Relaxed crystal structures

Hg2Br3F (C2/m), relaxed in r2SCAN+rVV10:
{"group": "C2/m", "cell": {"a": 15.659, "b": 4.231, "c": 12.72, "beta": 122.65}, "sites": [["Hg", "4i", 0.2142, 0, 0.3564], ["Hg", "4i", 0.2598, 0, 0.871], ["Br", "4i", 0.1186, 0, 0.9054], ["Br", "4i", 0.1286, 0, 0.4759], ["Br", "4i", 0.4011, 0, 0.8315], ["F", "4i", 0.292, 0, 0.2617]]}

Rb2CdBr2F2 (I4/mmm), relaxed in r2SCAN+rVV10:
{"group": "I4/mmm", "cell": {"a": 4.636, "c": 16.097}, "sites": [["Cd", "2a", 0, 0, 0], ["F", "4c", 0, 0.5, 0], ["Br", "4e", 0, 0, 0.1659], ["Rb", "4e", 0, 0, 0.3822]]}

Rb8HBr4F3 (R-3m), relaxed in r2SCAN+rVV10:
{"group": "R-3m", "cell": {"a": 8.755, "c": 21.923}, "sites": [["H", "3a", 0, 0, 0], ["F", "9e", 0.5, 0, 0], ["Br", "3b", 0, 0, 0.5], ["Br", "9d", 0.5, 0, 0.5], ["Rb", "6c", 0, 0, 0.2668], ["Rb", "18h", 0.4964, 0.5036, 0.2664]]}

Rb7InBr4F4 (R3m), relaxed in r2SCAN:
{"group": "R3m", "cell": {"a": 8.722, "c": 22.218}, "sites": [["In", "3a", 0, 0, 0.271], ["F", "3a", 0, 0, 0.0206], ["F", "9b", 0.184, 0.816, 0.3624], ["Br", "3a", 0, 0, 0.5203], ["Br", "9b", 0.5113, 0.4887, 0.5259], ["Rb", "3a", 0, 0, 0.7654], ["Rb", "9b", 0.4949, 0.5051, 0.2922], ["Rb", "9b", 0.5055, 0.4945, 0.7487]]}

Rb9Ca5GaBr10F10 (I4), relaxed in r2SCAN+rVV10:
{"group": "I4", "cell": {"a": 10.214, "c": 16.846}, "sites": [["Rb", "2a", 0, 0, 0], ["Rb", "8c", 0.0955, 0.3033, 0.7481], ["Rb", "8c", 0.1008, 0.3007, 0.4998], ["Ca", "2a", 0, 0, 0.624], ["Ca", "8c", 0.0989, 0.2965, 0.1233], ["Ga", "2a", 0, 0, 0.2784], ["Br", "2a", 0, 0, 0.4486], ["Br", "2a", 0, 0, 0.7937], ["Br", "8c", 0.0984, 0.2855, 0.2942], ["Br", "8c", 0.1001, 0.3017, 0.9518], ["F", "4b", 0, 0.5, 0.1269], ["F", "8c", 0.0978, 0.7992, 0.6232], ["F", "8c", 0.1047, 0.7904, 0.1169]]}

Rb2CaBr2F2 (I4/mmm), relaxed in r2SCAN+rVV10:
{"group": "I4/mmm", "cell": {"a": 4.591, "c": 16.891}, "sites": [["Ca", "2a", 0, 0, 0], ["F", "4c", 0, 0.5, 0], ["Br", "4e", 0, 0, 0.1702], ["Rb", "4e", 0, 0, 0.375]]}

Rb7Ga(BF4)Br7 (R3m), relaxed in r2SCAN+rVV10:
{"group": "R3m", "cell": {"a": 9.669, "c": 23.603}, "sites": [["B", "3a", 0, 0, 0.0009], ["F", "3a", 0, 0, 0.0602], ["F", "9b", 0.0788, 0.9212, 0.9811], ["Ga", "3a", 0, 0, 0.2571], ["Rb", "3a", 0, 0, 0.7447], ["Rb", "9b", 0.169, 0.831, 0.086], ["Rb", "9b", 0.833, 0.167, 0.9141], ["Br", "3a", 0, 0, 0.5012], ["Br", "9b", 0.156, 0.844, 0.3281], ["Br", "9b", 0.8306, 0.1694, 0.1647]]}

Rb15Ga(BF4)Br15 (R3m), relaxed in r2SCAN+rVV10:
{"group": "R3m", "cell": {"a": 19.326, "c": 11.839}, "sites": [["B", "3a", 0, 0, -0.0011], ["F", "3a", 0, 0, 0.1171], ["F", "9b", 0.0395, 0.9605, 0.9595], ["Ga", "3a", 0, 0, 0.5063], ["Rb", "9b", 0.0842, 0.9158, 0.1726], ["Rb", "9b", 0.9152, 0.0848, 0.8298], ["Rb", "9b", 0.8305, 0.1695, 0.1674], ["Rb", "18c", -0.0007, 0.7512, 0.4992], ["Br", "9b", 0.1667, 0.8333, 0.3341], ["Br", "9b", 0.9161, 0.0839, 0.3339], ["Br", "9b", 0.0767, 0.9233, 0.6544], ["Br", "18c", 0.7504, 0.0026, 0.0016]]}

Rb15Ga(BF4)Br9Cl6 (R3m), relaxed in r2SCAN+rVV10:
{"group": "R3m", "cell": {"a": 19.053, "c": 11.734}, "sites": [["B", "3a", 0, 0, -0.0002], ["F", "3a", 0, 0, 0.1191], ["F", "9b", 0.04, 0.96, 0.9602], ["Ga", "3a", 0, 0, 0.5228], ["Rb", "9b", 0.0829, 0.9171, 0.1796], ["Rb", "9b", 0.9161, 0.0839, 0.8263], ["Rb", "9b", 0.8302, 0.1698, 0.1671], ["Rb", "18c", -0.0018, 0.7568, 0.4967], ["Br", "9b", 0.167, 0.833, 0.3344], ["Cl", "9b", 0.9123, 0.0877, 0.325], ["Cl", "9b", 0.0724, 0.9276, 0.6518], ["Br", "18c", 0.7493, 0.0033, 0.0004]]}

Rb15Ga(BF4)Br12Cl3 (R3m), relaxed in r2SCAN+rVV10:
{"group": "R3m", "cell": {"a": 19.19, "c": 11.797}, "sites": [["B", "3a", 0, 0, -0.0028], ["F", "3a", 0, 0, 0.1158], ["F", "9b", 0.0397, 0.9603, 0.9576], ["Ga", "3a", 0, 0, 0.4846], ["Rb", "9b", 0.0848, 0.9152, 0.1688], ["Rb", "9b", 0.9176, 0.0824, 0.8181], ["Rb", "9b", 0.8314, 0.1686, 0.1697], ["Rb", "18c", 0.0036, 0.7559, 0.5057], ["Br", "9b", 0.1666, 0.8334, 0.3318], ["Br", "9b", 0.9237, 0.0763, 0.3468], ["Cl", "9b", 0.0851, 0.9149, 0.6684], ["Br", "18c", 0.75, 0.0019, 0.0037]]}

Cs3Rb12Ga(BF4)Br9Cl6 (R3m), relaxed in r2SCAN+rVV10:
{"group": "R3m", "cell": {"a": 19.259, "c": 11.85}, "sites": [["B", "3a", 0, 0, -0.0009], ["F", "3a", 0, 0, 0.1172], ["F", "9b", 0.0396, 0.9604, 0.9598], ["Ga", "3a", 0, 0, 0.518], ["Rb", "9b", 0.0823, 0.9177, 0.1818], ["Rb", "9b", 0.9164, 0.0836, 0.8259], ["Cs", "9b", 0.8268, 0.1732, 0.1654], ["Rb", "18c", -0.0021, 0.757, 0.497], ["Br", "9b", 0.167, 0.833, 0.3352], ["Cl", "9b", 0.914, 0.086, 0.3299], ["Cl", "9b", 0.0712, 0.9288, 0.6491], ["Br", "18c", 0.7498, 0.0043, 0.0028]]}

Rb31Ga(BF4)2Br24Cl6 (R3m), relaxed in r2SCAN+rVV10:
{"group": "R3m", "cell": {"a": 19.242, "c": 23.661}, "sites": [["B", "3a", 0, 0, 0.0003], ["B", "3a", 0, 0, 0.4993], ["F", "3a", 0, 0, 0.0596], ["F", "3a", 0, 0, 0.5584], ["F", "9b", 0.9604, 0.0396, 0.9808], ["F", "9b", 0.9604, 0.0396, 0.4795], ["Ga", "3a", 0, 0, 0.2632], ["Rb", "3a", 0, 0, 0.7471], ["Rb", "9b", 0.9175, 0.0825, 0.0894], ["Rb", "9b", 0.9148, 0.0852, 0.5851], ["Rb", "9b", 0.0837, 0.9163, 0.413], ["Rb", "9b", 0.0851, 0.9149, 0.9153], ["Rb", "9b", 0.1693, 0.8307, 0.0833], ["Rb", "9b", 0.1688, 0.8312, 0.5845], ["Rb", "18c", 0.0019, 0.2427, 0.2479], ["Rb", "18c", 0.0003, 0.2504, 0.75], ["Cl", "9b", 0.0883, 0.9117, 0.1616], ["Cl", "9b", 0.9281, 0.0719, 0.3259], ["Br", "9b", 0.0845, 0.9155, 0.666], ["Br", "9b", 0.9176, 0.0824, 0.8317], ["Br", "9b", 0.8338, 0.1662, 0.167], ["Br", "9b", 0.8326, 0.1674, 0.6667], ["Br", "18c", 0.2508, -0.0042, 0], ["Br", "18c", 0.2497, -0.0014, 0.5006]]}

Rb31Ga(BF4)2Br24Cl6 (Cmm2), relaxed in r2SCAN+rVV10:
{"group": "Cmm2", "cell": {"a": 19.218, "b": 19.222, "c": 13.604}, "sites": [["Rb", "2a", 0, 0, 0], ["Rb", "2a", 0, 0, 0.4807], ["Rb", "2b", 0, 0.5, 0.5042], ["Rb", "4c", 0.25, 0.25, 0.4901], ["Rb", "4c", 0.25, 0.25, 0.9915], ["Rb", "4d", 0.248, 0, 0.9873], ["Rb", "4d", 0.2538, 0, 0.4867], ["Rb", "4e", 0, 0.2463, 0.4939], ["Rb", "4e", 0, 0.2547, 0.9943], ["Rb", "8f", 0.125, 0.125, 0.2405], ["Rb", "8f", 0.1257, 0.3741, 0.7426], ["Rb", "8f", 0.1286, 0.3715, 0.2402], ["Rb", "8f", 0.1297, 0.1296, 0.7404], ["Ga", "2b", 0, 0.5, 0.965], ["B", "2a", 0, 0, 0.7404], ["B", "2b", 0, 0.5, 0.2453], ["Br", "4d", 0.2486, 0, 0.237], ["Br", "4d", 0.2513, 0, 0.7366], ["Br", "4e", 0, 0.2485, 0.2445], ["Br", "4e", 0, 0.2509, 0.744], ["Br", "8f", 0.1233, 0.3727, 0.4935], ["Br", "8f", 0.1227, 0.3807, 0.9887], ["Br", "8f", 0.124, 0.1275, 0.9913], ["Br", "8f", 0.1275, 0.1236, 0.4896], ["Cl", "2a", 0, 0, 0.2404], ["Cl", "2b", 0, 0.5, 0.7598], ["Cl", "4c", 0.25, 0.25, 0.2399], ["Cl", "4c", 0.25, 0.25, 0.7419], ["F", "4d", 0.0595, 0, 0.7999], ["F", "4d", 0.4404, 0, 0.3056], ["F", "4e", 0, 0.0595, 0.6809], ["F", "4e", 0, 0.4402, 0.1871]]}
